Relaxed structures: amorphous SiO2/HfO2 with an oxide layer of 75% Cs and 25% Pa

Each slab has the added oxide between SiO2 below and HfO2 above. Learned potentials melted, quenched and relaxed it. DFT then relaxed only its middle, for up to 12 steps.

A slab (Cs6Hf24O104Pa2Si24), relaxed in r2SCAN:
160
Lattice="10.5 0 0 0 10.5 0 0 0 30" pbc="T T F"
O 2.804 2.815 5.121
O 8.186 3.61 5.103
O 4.209 0.537 5.332
O 5.684 2.677 5.269
O 0.268 4.088 5.442
O 9.304 6.249 5.359
O 7.726 0.898 5.487
O 0.856 7.983 5.544
Si 4.201 2.12 5.694
Si 7.235 2.443 5.777
Si 9.264 4.665 5.776
O 8.827 8.846 5.785
O 6.186 9.282 5.765
O 3.549 8.567 5.852
Si 1.425 3.113 6.013
Si 9.853 7.605 6.095
Si 4.667 9.713 6.153
Si 7.643 9.903 6.178
O 0.707 1.694 6.407
Si 2.077 8.446 6.527
O 1.689 9.894 7.132
O 4.124 2.274 7.3
O 8.797 4.752 7.33
O 7.365 2.613 7.399
O 1.978 3.761 7.398
Si 0.971 0.713 7.69
O 10.065 7.369 7.722
O 4.688 10.034 7.742
O 2.145 7.383 7.76
O 7.71 10.076 7.789
Si 2.926 2.761 8.267
Si 7.881 3.848 8.317
O 10.11 0.345 8.452
O 1.993 1.491 8.697
Si 0.854 7.152 8.725
O 6.6 4.588 8.952
Si 8.712 10.245 9.039
Si 4.78 10.023 9.348
O 8.86 3.435 9.543
O 3.479 3.635 9.475
O 0.927 5.745 9.52
O 8.605 8.772 9.739
O 4.695 1.076 9.873
O 0.801 8.323 9.854
O 6.645 6.915 10.046
O 6.158 9.46 10.002
O 3.634 9.188 10.1
O 8.225 0.783 10.19
Si 6.467 5.364 10.368
Si 7.215 8.348 10.495
Si 3.739 4.061 10.989
Si 8.917 3.856 11.106
O 5.06 4.993 11.063
Si 1.027 5.466 11.121
O 7.685 4.894 11.359
Si 4.771 1.36 11.473
O 10.346 4.449 11.528
Si 0.782 8.401 11.476
O 2.443 4.828 11.563
Si 7.85 1.234 11.69
O 6.311 1.7 11.839
Si 3.631 9.094 11.776
O 3.956 2.717 11.875
O 0.81 6.831 11.946
O 8.731 2.557 12.042
O 7.528 8.297 12.082
O 10.01 9.123 12.11
O 2.015 9.22 12.079
O 4.197 0.102 12.283
O 4.335 7.879 12.417
O 8.164 0.195 12.864
Si 8.63 9.12 12.992
Cs 5.997 6.285 14.036
Cs 0.503 1.072 14.206
O 8.877 8.651 14.456
Cs 6.772 2.657 15.054
Cs 0.933 7.044 15.061
O 6.325 8.356 15.676
O 1.606 9.737 15.939
Cs 4.433 10.418 15.986
O 8.02 0.247 16.231
O 9.22 3.021 16.226
O 8.69 6.525 16.304
Cs 2.892 3.948 16.663
Pa 7.925 8.628 16.683
Hf 8.995 4.814 17.363
Hf 9.152 1.398 17.489
O 7.062 4.41 17.461
Hf 1.248 9.489 17.798
O 4.495 6.013 17.89
O 1.087 7.494 17.866
O 0.594 1.345 17.955
O 0.502 4.615 18.026
O 9.619 9.51 18.025
O 5.992 9.206 18.276
O 4.801 3.034 18.593
O 3.236 9.508 18.55
O 9.141 3.005 18.819
Hf 5.794 4.807 18.943
O 9.156 6.231 18.939
Hf 4.566 7.732 18.932
O 8.03 0.691 19.114
Hf 0.665 2.849 19.561
Pa 0.983 6.211 19.573
O 6.27 6.739 19.585
O 2.285 4.071 19.652
O 2.764 7.14 19.884
O 1.015 9.732 19.92
Hf 6.312 10.151 20.119
O 2.171 1.544 20.243
Hf 9.494 9.844 20.175
Hf 3.791 2.895 20.295
O 7.468 4.53 20.365
O 7.736 8.735 20.39
Hf 8.069 6.619 20.503
Hf 2.913 10.141 20.47
O 4.596 0.92 20.644
Hf 8.141 2.601 20.578
O 4.823 8.736 20.711
O 9.97 1.373 20.798
O 4.862 4.496 20.826
O 10.423 4.489 20.788
O 10.047 7.861 20.81
O 7.005 1.185 21.24
O 3.598 2.902 22.469
O 8.848 2.91 22.472
O 3.603 6.408 22.468
O 8.851 6.406 22.474
O 3.601 9.913 22.472
O 8.852 9.906 22.473
O 0.876 2.908 22.668
O 6.126 2.905 22.666
O 0.879 6.406 22.662
O 6.129 6.408 22.669
O 0.878 9.906 22.67
O 6.131 9.907 22.663
Hf 5.012 1.155 22.956
Hf 10.264 1.156 22.956
Hf 5.016 4.656 22.952
Hf 10.262 4.657 22.957
Hf 5.016 8.158 22.954
Hf 10.265 8.155 22.957
Hf 2.35 2.905 24.055
Hf 7.597 2.905 24.056
Hf 2.351 6.405 24.051
Hf 7.601 6.406 24.059
Hf 2.35 9.906 24.058
Hf 7.6 9.906 24.056
O 3.643 1.158 24.432
O 8.892 1.159 24.427
O 3.645 4.655 24.422
O 8.894 4.658 24.431
O 3.645 8.158 24.424
O 8.895 8.156 24.43
O 1.202 1.157 24.484
O 6.45 1.156 24.482
O 1.204 4.659 24.482
O 6.452 4.656 24.481
O 1.204 8.153 24.482
O 6.453 8.16 24.484

A slab (Cs6Hf24O104Pa2Si24), relaxed in r2SCAN:
160
Lattice="10.5 0 0 0 10.5 0 0 0 30" pbc="T T F"
O 7.322 1.73 5.095
O 6.641 9.567 5.175
O 9.236 10.458 5.204
O 0.609 8.67 5.32
O 7.77 4.581 5.413
O 7.495 7.1 5.361
Si 7.697 0.242 5.647
O 1.306 0.767 5.564
O 10.034 6.24 5.626
O 2.22 6.694 5.821
O 4.83 7.526 5.763
Si 6.352 8.117 5.907
Si 0.179 10.134 5.858
O 3.028 2.708 6.034
Si 7.357 3.101 6.002
Si 8.454 5.959 6.003
O 4.219 4.967 6.123
Si 0.727 7.261 6.121
Si 3.73 6.478 6.387
O 5.844 3.1 6.619
Si 1.938 1.7 6.736
Si 4.263 3.494 6.79
O 8.655 2.882 6.93
O 7.672 0.173 7.282
O 0.671 2.4 7.536
O 6.643 8.289 7.49
O 0.143 10.117 7.489
O 8.443 6.073 7.636
O 0.541 7.594 7.721
O 2.887 0.908 7.822
O 3.634 6.554 7.985
Si 9.725 2.888 8.118
Si 7.491 9.409 8.29
O 3.903 3.24 8.382
Si 0.024 8.908 8.569
O 10.012 4.357 8.752
O 8.922 8.776 8.766
Si 3.66 1.741 8.984
Si 8.613 5.205 8.963
O 5.107 1.043 9.094
O 7.454 4.033 9.228
O 9.111 2.08 9.441
Si 3.779 6.699 9.543
O 6.91 9.841 9.718
O 3.901 8.293 9.9
O 0.874 9.203 9.901
O 5.159 6.068 10.156
Si 5.983 0.503 10.309
Si 7.954 2.882 10.298
O 2.561 5.89 10.257
O 8.554 6.104 10.295
O 2.992 1.699 10.424
O 6.889 1.766 10.855
Si 4.174 8.888 11.392
O 5.109 10.232 11.445
Si 1.187 9.57 11.472
O 8.442 3.796 11.586
O 0.989 0.695 11.697
O 1.825 3.6 11.651
Si 2.412 5.119 11.699
Si 8.269 5.448 11.772
Si 5.228 6.131 11.78
Si 2.206 1.942 11.855
O 2.707 9.23 11.952
O 4.912 7.688 12.241
O 3.973 5.205 12.322
O 6.71 5.684 12.252
O 0.233 8.523 12.31
O 1.432 6.065 12.566
O 9.327 6.171 12.727
Si 0.206 7.032 13.089
Cs 8.687 0.37 13.184
O 2.88 1.766 13.241
O 0.309 7.212 14.647
Cs 4.884 3.401 14.731
O 8.18 8.953 15.113
Cs 0.645 4.088 15.484
O 7.964 3.413 15.691
O 7.631 6.38 15.789
Cs 5.236 7.941 15.765
Pa 9.252 7.734 16.307
Cs 2.316 0.357 16.411
Cs 7.411 0.781 16.615
O 4.896 2.15 17.128
Pa 7.409 4.709 17.066
O 10.292 9.333 17.127
O 5.488 5.561 17.192
O 9.744 5.725 17.184
O 8.818 7.699 18.692
O 8.827 3.83 18.834
O 3.642 0.328 18.926
O 3.662 7.583 18.912
O 8.923 0.648 18.992
O 0.922 0.661 19.009
Hf 4.832 2.225 19.046
O 0.872 3.988 19.011
O 6.272 3.977 18.976
O 3.709 4.088 18.958
O 0.844 7.48 19.042
O 6.153 7.623 19.006
O 6.154 0.404 19.076
Hf 4.844 5.8 19.239
Hf 10.191 5.764 19.209
Hf 10.138 9.352 19.215
Hf 10.127 2.278 19.499
Hf 4.841 9.247 19.516
Hf 2.298 0.511 20.522
Hf 7.527 0.543 20.546
Hf 2.332 4.033 20.495
O 8.652 5.789 20.516
Hf 2.253 7.509 20.513
Hf 7.544 7.563 20.453
O 3.378 2.24 20.609
Hf 7.512 3.969 20.567
O 3.404 5.812 20.74
O 8.67 9.272 20.684
O 6.171 2.282 20.921
O 8.712 2.299 20.917
O 6.137 5.753 20.907
O 3.423 9.236 20.912
O 0.896 9.302 20.905
O 0.909 2.285 21.033
O 0.895 5.748 20.959
O 6.173 9.254 21.038
O 7.302 0.521 22.645
O 7.3 4.024 22.645
O 7.301 7.52 22.643
O 2.053 0.521 22.655
O 2.051 4.019 22.652
O 2.053 7.524 22.651
O 4.774 0.524 22.838
O 10.027 0.522 22.845
O 4.771 4.022 22.837
O 10.025 4.023 22.845
O 4.775 7.522 22.845
O 10.024 7.525 22.84
Hf 0.642 2.273 23.137
Hf 5.89 2.274 23.124
Hf 0.638 5.775 23.13
Hf 5.888 5.771 23.127
Hf 0.643 9.272 23.136
Hf 5.891 9.274 23.125
Hf 3.309 0.521 24.236
Hf 8.554 0.52 24.231
Hf 3.304 4.02 24.235
Hf 8.552 4.022 24.231
Hf 3.304 7.522 24.235
Hf 8.551 7.521 24.23
O 2.01 2.273 24.613
O 7.258 2.275 24.598
O 2.007 5.776 24.603
O 7.254 5.772 24.602
O 2.012 9.271 24.61
O 7.259 9.273 24.599
O 4.454 2.272 24.654
O 9.699 2.272 24.658
O 4.449 5.768 24.655
O 9.697 5.774 24.654
O 4.455 9.275 24.654
O 9.7 9.27 24.658

A slab (Cs6Hf24O104Pa2Si24), relaxed in r2SCAN:
160
Lattice="10.5 0 0 0 10.5 0 0 0 30" pbc="T T F"
O 9.89 1.242 5.048
O 2.17 0.05 5.089
O 4.675 0.869 5.114
O 7.197 1.579 5.291
O 4.207 8.718 5.45
O 5.341 3.475 5.569
Si 0.76 0.581 5.741
Si 3.661 10.243 5.719
Si 5.706 1.906 5.834
O 4.379 6.017 5.828
O 2.787 3.875 5.931
Si 8.631 1.666 6.041
Si 4.265 4.461 6.283
Si 4.683 7.5 6.441
O 0.191 9.733 6.448
O 8.65 3.185 6.63
O 0.354 4.46 6.599
O 1.183 1.843 6.667
O 6.298 7.531 6.702
Si 1.56 3.396 6.878
O 8.454 5.859 7.005
Si 9.352 4.511 7.234
O 8.646 0.603 7.284
O 3.704 10.429 7.344
O 5.608 1.663 7.451
Si 7.62 7.162 7.589
O 8.622 8.437 7.586
Si 9.533 9.768 7.591
O 3.813 7.754 7.797
O 4.452 4.374 7.907
Si 4.726 0.668 8.374
O 2.054 3.38 8.423
O 9.582 4.357 8.83
Si 3.533 3.57 8.999
O 10.379 9.892 8.982
O 7.019 6.954 9.118
O 5.715 10.173 9.106
Si 3.194 7.767 9.296
O 3.936 1.779 9.438
O 2.317 9.103 9.503
O 2.142 6.551 9.64
O 4.556 7.53 10.186
Si 0.837 9.678 10.349
O 3.577 4.247 10.42
Si 9.598 4.196 10.411
Si 6.14 7.317 10.477
O 7.65 0.717 10.649
Si 6.346 10.271 10.617
O 9.79 2.613 10.775
O 8.115 4.585 10.838
O 0.139 5.336 10.956
Si 1.152 6.638 10.956
O 0.49 8.151 11.006
O 2.112 0.335 11.073
Si 3.523 1.058 11.089
O 6.686 8.761 11.072
O 10.179 0.072 11.375
O 4.954 0.307 11.383
Si 9.07 1.259 11.419
O 5.793 3.597 11.586
O 6.352 6.206 11.646
Si 4.205 3.79 11.877
Si 6.968 4.715 11.939
O 3.499 2.321 12.095
O 1.986 6.499 12.315
O 8.433 1.714 12.845
O 3.886 4.809 13.066
O 7.574 4.317 13.375
Si 3.272 6.334 13.439
O 4.298 7.577 13.388
Si 8.051 2.834 14.062
Cs 5.779 9.797 14.204
Cs 1.402 8.92 14.275
O 6.742 2.269 14.853
O 9.355 3.003 14.93
O 2.504 6.092 14.885
Cs 1.768 2.935 14.967
O 4.145 1.321 16.17
Cs 9.131 0.37 16.333
Cs 9.211 5.372 16.42
O 3.652 8.556 16.391
Hf 5.766 2.379 16.663
O 1.539 0.693 17.025
Pa 2.756 6.556 17.024
O 6.362 4.263 17.16
O 1.64 4.853 17.283
O 1.079 7.709 17.308
Hf 3.358 10.294 17.261
O 6.614 0.853 17.376
Cs 6.487 8.143 17.44
O 4.497 6.074 18.627
O 4.635 10.198 18.818
O 2.367 2.792 18.928
O 2.231 9.59 18.923
O 5.242 2.692 18.987
O 10.303 2.969 18.972
O 10.16 9.725 19.016
Pa 0.956 1.089 19.082
O 8.469 1.257 19.073
Hf 6.076 4.794 19.077
O 10.161 6.166 19.084
O 2.132 6.447 19.16
Hf 1.095 4.529 19.327
O 7.318 6.379 19.267
Hf 0.762 8.014 19.383
Hf 6.386 0.798 19.49
O 7.141 9.454 19.742
O 7.66 4.182 20.285
Hf 3.706 2.752 20.497
Hf 8.797 6.04 20.524
Hf 8.865 2.634 20.565
Hf 3.609 6.36 20.589
Hf 3.566 9.69 20.586
Hf 8.79 10.006 20.577
O 2.453 1.002 20.663
O 2.476 4.501 20.782
O 4.961 4.632 20.922
O 9.774 7.997 20.918
O 2.189 8.095 20.907
O 4.924 1.001 21.038
O 10.287 1.053 21.031
O 10.165 4.49 21.031
O 4.779 8.015 21.005
O 7.565 1.135 21.223
O 3.748 2.778 22.685
O 8.999 2.771 22.681
O 3.741 6.287 22.689
O 8.992 6.281 22.682
O 3.739 9.785 22.686
O 8.989 9.782 22.68
O 1.026 2.779 22.873
O 6.276 2.78 22.873
O 1.019 6.281 22.88
O 6.267 6.282 22.883
O 1.017 9.782 22.88
O 6.267 9.78 22.881
Hf 5.154 1.031 23.168
Hf 10.404 1.031 23.165
Hf 5.159 4.529 23.17
Hf 10.41 4.527 23.164
Hf 5.152 8.033 23.174
Hf 10.404 8.032 23.166
Hf 2.491 2.779 24.267
Hf 7.743 2.776 24.264
Hf 2.49 6.281 24.271
Hf 7.742 6.279 24.267
Hf 2.487 9.782 24.27
Hf 7.74 9.78 24.266
O 3.783 1.032 24.643
O 9.033 1.026 24.639
O 3.786 4.53 24.639
O 9.037 4.526 24.632
O 3.781 8.037 24.646
O 9.033 8.031 24.637
O 1.34 1.035 24.695
O 6.592 1.033 24.694
O 1.346 4.529 24.693
O 6.598 4.527 24.694
O 1.34 8.032 24.693
O 6.593 8.03 24.697

A slab (Cs6Hf24O104Pa2Si24), relaxed in r2SCAN:
160
Lattice="10.5 0 0 0 10.5 0 0 0 30" pbc="T T F"
O 2.688 8.373 5.029
O 8.114 7.74 5.126
O 5.634 8.903 5.068
O 8.917 5.226 5.361
O 0.233 7.231 5.35
O 9.83 2.774 5.573
O 2.514 5.866 5.699
Si 4.132 8.754 5.731
O 1.936 1.716 5.849
O 7.098 3.295 5.777
Si 9.237 6.753 5.789
Si 1.753 7.309 5.876
Si 7.04 8.724 5.873
O 4.581 2.198 6.038
O 4.945 4.82 6.019
Si 8.638 3.799 6.074
O 7.721 10.191 6.092
O 3.812 10.216 6.338
O 10.269 0.332 6.445
Si 0.407 1.832 6.401
Si 5.612 3.394 6.442
Si 3.354 1.25 6.55
Si 3.883 5.871 6.594
O 4.424 7.41 6.619
Si 8.854 0.055 7.204
O 9.16 6.843 7.412
O 6.888 8.104 7.394
O 1.863 7.658 7.496
O 8.757 3.938 7.701
O 0.353 2.418 7.939
O 5.71 3.415 8.047
O 3.043 1.366 8.118
O 8.46 1.379 8.054
O 3.432 5.638 8.149
O 9.001 9.326 8.249
Si 8.254 7.881 8.266
Si 9.342 2.672 8.532
Si 2.546 6.866 8.774
O 5.862 5.329 9.506
O 3.805 7.725 9.475
Si 5.479 3.748 9.576
Si 3.377 1.696 9.674
O 7.788 7.332 9.701
O 3.942 3.252 9.915
O 1.468 6.715 9.966
O 9.18 3.033 10.088
O 4.576 0.801 10.263
Si 6.861 6.196 10.432
O 2.02 1.351 10.502
O 6.573 3.072 10.571
Si 4.418 7.746 10.984
O 1.534 9.209 11.117
Si 8.018 3.568 11.205
O 7.905 5.223 11.181
O 5.753 6.867 11.4
Si 1.562 7.581 11.43
O 4.99 9.148 11.48
Si 1.756 0.238 11.748
Cs 8.451 10.451 11.657
Si 4.732 0.221 11.811
Cs 1.056 3.906 11.873
O 3.15 7.249 11.886
O 3.226 0.24 12.511
O 0.571 7.03 12.494
O 8.458 3.085 12.616
O 0.603 0.732 12.679
O 5.852 0.828 12.708
Cs 9.067 5.982 14.354
Cs 3.293 8.377 14.529
Cs 6.586 2.563 14.724
Cs 0.846 1.244 15.656
O 2.348 3.713 16.769
O 0.277 6.72 16.792
O 6.81 0.582 16.869
O 9.986 4.176 16.906
O 4.059 1.732 16.971
O 4.78 8.921 17.072
O 9.311 9.605 17.093
O 1.928 8.839 17.197
O 4.932 4.234 17.392
Si 3.662 3.2 17.533
O 7.43 4.349 17.509
O 2.987 6.201 17.477
Hf 1.178 5.151 17.632
Hf 5.095 0.209 17.741
Hf 0.023 8.31 17.944
O 8.928 2.063 18.035
Si 8.882 3.695 17.953
Hf 8.23 0.267 18.21
Si 6.114 4.68 18.416
Pa 3.32 7.962 18.358
O 6.008 6.17 19.077
O 9.144 7.321 19.06
O 3.483 3.079 19.166
O 0.892 4.025 19.25
O 0.673 9.832 19.254
O 3.753 10.09 19.264
O 6.38 0 19.358
O 1.302 6.987 19.494
O 8.877 4.149 19.559
O 6.06 3.654 19.758
O 8.779 10.436 20.253
O 3.853 7.032 20.434
Hf 4.247 3.536 20.9
Hf 9.161 6.974 20.909
O 1.914 1.392 20.995
Hf 0.986 3.401 21.036
Hf 5.856 6.92 21
Hf 0.203 10.442 20.956
O 7.492 8.195 21.118
Hf 3.402 10.475 21.144
Hf 6.977 10.169 21.211
Pa 7.859 3.556 21.302
O 2.576 4.691 21.343
Hf 2.072 6.841 21.297
O 7.627 5.663 21.37
O 7.306 1.697 21.513
O 2.248 8.916 21.477
O 10.005 2.035 21.63
O 5.123 9.029 21.633
O 4.6 1.691 21.672
O 10.356 5.285 21.659
O 10.149 8.581 21.715
O 5.125 5.166 21.75
O 1.056 3.503 23.309
O 6.307 3.495 23.311
O 1.062 6.995 23.309
O 6.311 6.998 23.308
O 1.061 10.493 23.312
O 6.31 10.495 23.311
O 3.781 3.497 23.505
O 9.031 3.496 23.506
O 3.786 6.998 23.508
O 9.037 6.998 23.5
O 3.785 10.496 23.502
O 9.035 10.497 23.506
Hf 4.899 1.747 23.795
Hf 10.147 1.747 23.795
Hf 4.898 5.247 23.794
Hf 10.15 5.248 23.793
Hf 4.903 8.747 23.796
Hf 10.154 8.748 23.795
Hf 2.311 3.497 24.892
Hf 7.561 3.495 24.895
Hf 2.315 6.997 24.895
Hf 7.568 6.997 24.89
Hf 2.318 10.495 24.893
Hf 7.565 10.494 24.894
O 3.461 1.745 25.318
O 6.27 1.748 25.268
O 8.711 1.746 25.322
O 1.021 1.752 25.264
O 1.018 5.25 25.269
O 3.46 5.245 25.319
O 6.271 5.25 25.265
O 8.712 5.247 25.316
O 1.027 8.746 25.269
O 3.468 8.748 25.32
O 6.277 8.748 25.268
O 8.718 8.745 25.318

A slab (Cs6Hf24O104Pa2Si24), relaxed in r2SCAN:
160
Lattice="10.5 0 0 0 10.5 0 0 0 31" pbc="T T F"
O 8.064 9.692 5.449
O 6.904 7.275 5.69
O 8.141 2.042 5.89
O 1.685 6.778 5.96
O 9.667 7.594 5.964
O 1.143 9.414 5.954
O 4.306 6.373 6.086
Si 8.178 8.204 6.154
O 1.596 1.596 6.267
O 2.412 4.269 6.328
Si 8.206 0.493 6.443
Si 0.683 7.931 6.487
O 10.346 3.455 6.642
Si 2.838 5.842 6.613
Si 5.647 7.048 6.742
Si 0.858 0.258 6.835
Si 1.409 3.101 6.901
O 9.749 0.4 6.958
Si 8.802 3.103 6.966
O 8.108 4.556 7.141
O 6.993 0.261 7.538
O 5.395 8.51 7.471
O 7.948 8.412 7.774
O 6.148 6.028 7.89
O 0.767 7.976 8.118
O 2.857 6.079 8.207
Si 6.639 9.309 8.207
O 8.52 2.298 8.363
O 1.36 10.481 8.358
O 1.627 2.932 8.488
Si 7.375 5.182 8.459
Si 0.899 9.18 9.209
O 8.545 5.88 9.347
O 6.852 3.969 9.393
Si 7.506 2.54 9.664
Si 3.333 5.83 9.776
O 6.621 9.187 9.791
O 6.298 1.472 9.902
Si 1.677 3.612 9.935
O 3.165 4.241 9.97
O 0.424 4.67 9.985
O 2.145 8.817 10.137
O 10.146 9.571 10.133
O 4.872 6.207 10.171
O 4.253 10.24 10.378
Si 9.729 5.681 10.452
O 10.207 7.147 10.842
Si 5.297 0.815 10.998
O 2.445 6.414 11.02
O 8.155 2.766 11.149
O 1.686 2.592 11.187
Si 3.03 9.562 11.228
Si 6.848 9.002 11.371
Si 9.951 8.632 11.473
Si 5.547 6.152 11.66
O 4.379 1.916 11.774
O 9.146 5.073 11.841
O 8.37 8.923 11.837
O 6.567 4.938 11.896
O 6.252 7.603 11.904
O 2.349 0.284 12.028
O 6.22 10.386 12.021
Si 2.75 1.851 12.217
Si 7.918 4.053 12.214
O 3.477 8.448 12.312
Si 2.95 6.88 12.521
O 4.367 6.032 12.76
O 0.265 8.91 12.767
Cs 9.356 0.881 13.543
O 2.558 2.329 13.694
O 8.018 3.572 13.691
O 2.063 6.673 13.801
Cs 0.574 4.285 14.034
Cs 8.56 7.313 14.468
Cs 5.386 2.456 14.668
Cs 1.89 9.687 14.899
O 9.514 9.616 15.825
O 5.391 10.335 16.187
Cs 3.388 6.52 16.333
O 5.894 7.52 17.394
Hf 9.735 9.963 17.627
O 9.521 1.465 17.858
Pa 5.729 9.893 17.987
O 0.89 8.95 18.078
O 3.775 8.998 18.224
O 6.679 1.465 18.257
O 7.986 9.408 18.467
Si 6.032 6.768 18.785
O 7.143 5.609 18.853
Hf 2.243 9 19.43
Pa 8.298 1.826 19.463
O 4.654 6.358 19.647
O 1.764 0.473 19.919
O 9.611 3.765 19.95
O 1.874 6.944 19.894
O 6.45 7.947 19.891
O 4.432 0.339 20.028
O 1.839 3.591 20.074
O 9.653 10.449 20.096
O 4.306 3.618 20.185
O 9.28 7.113 20.312
Hf 8.313 5.231 20.447
Hf 3.076 1.914 20.537
Hf 2.927 5.29 20.451
Hf 8.223 8.985 20.59
O 7.143 0.322 20.713
O 7.187 3.29 20.694
O 1.455 8.897 21.45
Hf 0.445 0.21 21.63
Hf 0.373 3.585 21.622
Hf 0.406 7.148 21.595
Hf 5.579 3.82 21.683
O 6.746 5.588 21.709
Hf 5.512 7.241 21.67
Hf 5.475 10.443 21.707
O 1.524 5.39 21.898
O 1.721 1.902 22.023
O 9.633 1.9 22.027
O 4.557 1.884 22.119
O 9.536 5.273 22.139
O 4.214 5.462 22.109
O 4.235 8.814 22.064
O 6.809 8.771 22.105
O 9.569 8.92 22.172
O 0.201 0.129 23.781
O 5.45 0.135 23.788
O 0.201 3.636 23.782
O 5.456 3.632 23.79
O 0.205 7.131 23.781
O 5.456 7.126 23.786
O 2.925 0.134 23.983
O 8.171 0.132 23.973
O 2.926 3.632 23.975
O 8.177 3.636 23.986
O 2.929 7.132 23.983
O 8.178 7.135 23.978
Hf 4.041 1.884 24.273
Hf 9.287 1.882 24.262
Hf 4.043 5.381 24.269
Hf 9.292 5.386 24.267
Hf 4.039 8.883 24.27
Hf 9.29 8.885 24.263
Hf 1.45 0.132 25.368
Hf 6.704 0.131 25.37
Hf 1.453 3.631 25.365
Hf 6.705 3.633 25.376
Hf 1.453 7.131 25.369
Hf 6.706 7.132 25.371
O 0.154 1.882 25.734
O 5.407 1.886 25.749
O 0.155 5.387 25.744
O 5.408 5.382 25.748
O 0.158 8.884 25.738
O 5.41 8.882 25.74
O 2.595 1.886 25.794
O 7.849 1.878 25.79
O 2.597 5.378 25.789
O 7.851 5.387 25.794
O 2.599 8.881 25.794
O 7.852 8.884 25.791

A slab (Cs6Hf24O104Pa2Si24), relaxed in r2SCAN:
160
Lattice="10.5 0 0 0 10.5 0 0 0 31" pbc="T T F"
O 3.106 8.949 5.498
O 0.48 10.253 5.527
O 5.95 8.423 5.65
O 4.925 0.256 5.979
O 8.492 9.428 6.086
O 8.967 1.576 6.228
Si 4.584 9.181 6.176
Si 1.683 9.349 6.221
O 7.892 6.78 6.324
Si 9.61 0.079 6.406
Si 7.364 8.308 6.494
O 0.907 7.991 6.615
O 6.48 2.259 6.742
O 8.209 4.13 6.918
O 10.202 5.732 7.037
Si 8.014 2.541 7.15
Si 5.309 1.259 7.183
Si 8.597 5.654 7.268
O 2.145 10.183 7.533
O 3.987 2.076 7.551
Si 0.682 6.831 7.693
O 4.511 8.769 7.77
O 10.131 0.107 7.963
O 2.105 6.207 8.065
O 7.072 8.589 8.077
O 5.833 0.377 8.446
Si 1.116 0.447 8.527
O 1.533 2.036 8.511
O 8.243 2.182 8.722
Si 3.064 2.583 8.75
Si 5.747 9.278 8.716
O 3.358 4.165 8.817
O 8.265 6.064 8.818
O 0.012 7.313 9.098
Si 2.675 5.5 9.384
Si 9.292 6.621 9.946
O 1.232 10.459 10.045
O 3.611 2.021 10.196
O 5.506 8.77 10.191
Si 8.282 1.814 10.265
O 3.302 6.729 10.282
O 1.634 4.82 10.435
O 8.67 0.287 10.715
O 6.76 1.993 10.835
O 9.614 5.341 10.837
O 9.372 2.765 10.974
O 8.718 7.717 10.954
Si 1.42 10.246 11.637
Cs 5.678 4.946 11.684
Si 2.802 7.41 11.725
Si 3.506 2.013 11.828
O 1.71 8.624 11.753
Si 5.509 8.72 11.803
Si 9.518 4.108 11.881
Si 1.817 4.626 12.043
O 2.65 0.676 12.178
Si 6.359 1.234 12.226
O 5.811 10.221 12.241
Si 8.978 0.12 12.332
O 2.912 3.453 12.305
O 4.124 8.098 12.333
O 0.099 0.25 12.444
O 6.609 7.722 12.378
Si 8.225 7.749 12.515
O 4.968 2.019 12.593
O 2.308 6.102 12.581
O 0.44 4.108 12.657
O 8.284 4.176 12.865
O 7.824 1.135 13.002
O 8.668 9.21 13.026
O 8.723 6.623 13.499
Si 8.014 5.218 14.21
O 6.451 5.328 14.279
O 8.949 4.768 15.392
Cs 5.861 2.552 16.035
Cs 5.589 7.64 16.244
O 1.429 0.593 16.306
Cs 10.034 8.455 16.325
Cs 9.239 1.456 16.937
Cs 2.406 5.489 16.979
O 8.008 6.829 17.41
Hf 8.786 5.057 17.513
O 7.485 9.591 17.492
Pa 2.74 0.862 17.738
O 3.711 2.816 17.704
O 3.688 9.519 17.676
O 7.439 3.712 17.795
O 0.114 4.174 17.781
O 1.852 2.169 19.344
O 5.459 7.516 19.286
Pa 7.452 8.738 19.263
O 5.67 2.265 19.545
O 2.081 7.573 19.474
O 9.459 7.557 19.484
O 9.413 10.115 19.512
O 9.1 2.385 19.579
O 2.212 4.735 19.61
O 5.536 4.792 19.577
O 8.972 4.936 19.604
O 2.063 10.142 19.579
O 5.543 10.059 19.577
Hf 3.944 3.496 19.772
Hf 0.321 3.595 19.774
Hf 3.899 8.783 19.79
Hf 7.296 3.494 19.907
Hf 0.461 8.742 20.092
Hf 5.602 6.191 21.028
O 7.375 7.318 21.019
Hf 5.655 0.875 21.079
Hf 9.11 0.949 21.079
Hf 2.177 6.151 21.091
Hf 9.141 6.253 21.124
Hf 2.031 0.995 21.163
O 3.785 2.048 21.17
O 3.881 7.318 21.275
O 0.359 2.118 21.36
O 7.368 2.062 21.382
O 7.427 10.055 21.414
O 0.341 4.829 21.451
O 3.881 4.783 21.542
O 7.333 4.823 21.547
O 0.441 7.342 21.516
O 3.834 10.015 21.512
O 0.406 10.071 21.613
O 2.119 0.692 23.204
O 5.62 0.692 23.208
O 9.12 0.693 23.207
O 2.121 5.944 23.213
O 5.62 5.94 23.21
O 9.124 5.944 23.21
O 2.124 3.416 23.403
O 5.622 3.413 23.404
O 9.123 3.417 23.407
O 2.123 8.665 23.406
O 5.623 8.663 23.402
O 9.122 8.665 23.404
Hf 0.373 4.531 23.695
Hf 3.873 4.53 23.693
Hf 7.373 4.529 23.692
Hf 0.372 9.78 23.689
Hf 3.874 9.777 23.688
Hf 7.374 9.779 23.691
Hf 2.123 1.941 24.79
Hf 5.622 1.941 24.794
Hf 9.123 1.941 24.793
Hf 2.122 7.194 24.798
Hf 5.622 7.192 24.794
Hf 9.122 7.193 24.795
O 0.372 0.646 25.16
O 3.872 0.646 25.158
O 7.373 0.645 25.165
O 0.375 3.087 25.217
O 3.872 3.087 25.218
O 7.371 3.087 25.219
O 0.371 5.898 25.169
O 3.874 5.896 25.166
O 7.373 5.897 25.164
O 0.372 8.34 25.217
O 3.874 8.338 25.218
O 7.371 8.338 25.218
